Relaxed structures: Ag(111) on TiN(001) (rock salt structure)

The metal film is strained to fit the substrate, and the learned potential PET-MAD placed it. DFT then relaxed the substrate's upper half and the film's two nearest planes, with the rest of the film rigid.

The substrate's slab alone (44 N and 44 Ti atoms), relaxed in r2SCAN+rVV10:
88
Lattice="2.9876 8.9629 0 -8.9629 5.9753 0 0 0 27.3947" pbc="T T F"
N 0 0 5.5
N -2.988 2.987 5.5
N 0 2.987 5.5
N -5.976 5.975 5.5
N -2.988 5.975 5.5
N 0 5.975 5.5
N -5.976 8.963 5.5
N -2.988 8.963 5.5
N 0 8.963 5.5
N -5.976 11.95 5.5
N -2.988 11.95 5.5
Ti -1.494 1.493 5.66
Ti -4.482 4.481 5.66
Ti -1.494 4.481 5.66
Ti 1.494 4.481 5.66
Ti -7.469 7.469 5.66
Ti -4.482 7.469 5.66
Ti -1.494 7.469 5.66
Ti 1.494 7.469 5.66
Ti -4.482 10.456 5.66
Ti -1.494 10.456 5.66
Ti -4.482 13.444 5.66
Ti 0 0 7.657
N -1.494 1.494 7.657
Ti -2.988 2.988 7.657
Ti 0 2.988 7.657
N -4.481 4.481 7.657
N -1.494 4.481 7.657
N 1.494 4.481 7.657
Ti -5.975 5.975 7.657
Ti -2.988 5.975 7.657
Ti 0 5.975 7.657
N -7.469 7.469 7.657
N -4.481 7.469 7.657
N -1.494 7.469 7.657
N 1.494 7.469 7.657
Ti -5.975 8.963 7.657
Ti -2.988 8.963 7.657
Ti 0 8.963 7.657
N -4.481 10.457 7.657
N -1.494 10.457 7.657
Ti -5.975 11.95 7.657
Ti -2.988 11.95 7.657
N -4.481 13.444 7.657
N 0 0 9.788
Ti -1.493 1.494 9.752
N -2.987 2.988 9.788
N 0 2.988 9.788
Ti -4.481 4.481 9.752
Ti -1.493 4.481 9.752
Ti 1.494 4.481 9.752
N -5.975 5.975 9.788
N -2.987 5.975 9.788
N 0 5.975 9.788
Ti -7.469 7.469 9.752
Ti -4.481 7.469 9.752
Ti -1.493 7.469 9.752
Ti 1.494 7.469 9.752
N -5.975 8.963 9.788
N -2.987 8.963 9.788
N 0 8.963 9.788
Ti -4.481 10.457 9.752
Ti -1.493 10.457 9.752
N -5.975 11.951 9.788
N -2.987 11.951 9.788
Ti -4.481 13.444 9.752
Ti 0.001 0 11.773
Ti -2.987 2.988 11.773
Ti 0.001 2.988 11.773
Ti -5.975 5.976 11.773
Ti -2.987 5.976 11.773
Ti 0.001 5.975 11.773
Ti -5.975 8.963 11.773
Ti -2.987 8.963 11.773
Ti 0.001 8.963 11.773
Ti -5.975 11.951 11.773
Ti -2.987 11.951 11.773
N -1.493 1.494 11.929
N -4.481 4.482 11.929
N -1.493 4.482 11.929
N 1.494 4.482 11.929
N -7.469 7.469 11.929
N -4.481 7.469 11.929
N -1.493 7.469 11.929
N 1.494 7.469 11.929
N -4.481 10.457 11.929
N -1.493 10.457 11.929
N -4.481 13.445 11.929

The strained film alone (56 Ag atoms), relaxed in r2SCAN+rVV10:
56
Lattice="2.9876 8.9629 0 -8.9629 5.9753 0 0 0 27.3947" pbc="T T F"
Ag -1.343 2.973 14.176
Ag -4.118 4.04 14.176
Ag 0.791 4.68 14.176
Ag -6.892 5.107 14.176
Ag -1.984 5.747 14.176
Ag -4.758 6.814 14.176
Ag 0.15 7.454 14.176
Ag -7.532 7.881 14.176
Ag -2.624 8.521 14.176
Ag 2.284 9.161 14.176
Ag -5.398 9.588 14.176
Ag -0.49 10.228 14.176
Ag -3.264 11.295 14.176
Ag -6.038 12.362 14.176
Ag -0.213 1.808 16.547
Ag -2.987 2.875 16.547
Ag -5.761 3.942 16.547
Ag -0.853 4.582 16.547
Ag -3.627 5.649 16.547
Ag 1.281 6.29 16.547
Ag -6.401 6.716 16.547
Ag -1.493 7.357 16.547
Ag -4.267 8.424 16.547
Ag 0.641 9.064 16.547
Ag -7.042 9.491 16.547
Ag -2.133 10.131 16.547
Ag -4.907 11.198 16.547
Ag -5.548 13.972 16.547
Ag -1.861 1.708 18.897
Ag 0.273 3.416 18.897
Ag -2.501 4.483 18.897
Ag -5.276 5.55 18.897
Ag -0.367 6.19 18.897
Ag -8.05 6.617 18.897
Ag -3.142 7.257 18.897
Ag 1.767 7.897 18.897
Ag -5.916 8.324 18.897
Ag -1.008 8.964 18.897
Ag -3.782 10.031 18.897
Ag -6.556 11.098 18.897
Ag -1.648 11.738 18.897
Ag -4.422 12.805 18.897
Ag -1.363 3.202 21.25
Ag -4.138 4.269 21.25
Ag 0.771 4.909 21.25
Ag -6.912 5.336 21.25
Ag -2.004 5.976 21.25
Ag -4.778 7.043 21.25
Ag 0.13 7.684 21.25
Ag -7.552 8.11 21.25
Ag -2.644 8.751 21.25
Ag 2.264 9.391 21.25
Ag -5.418 9.818 21.25
Ag -0.51 10.458 21.25
Ag -3.284 11.525 21.25
Ag -6.058 12.592 21.25
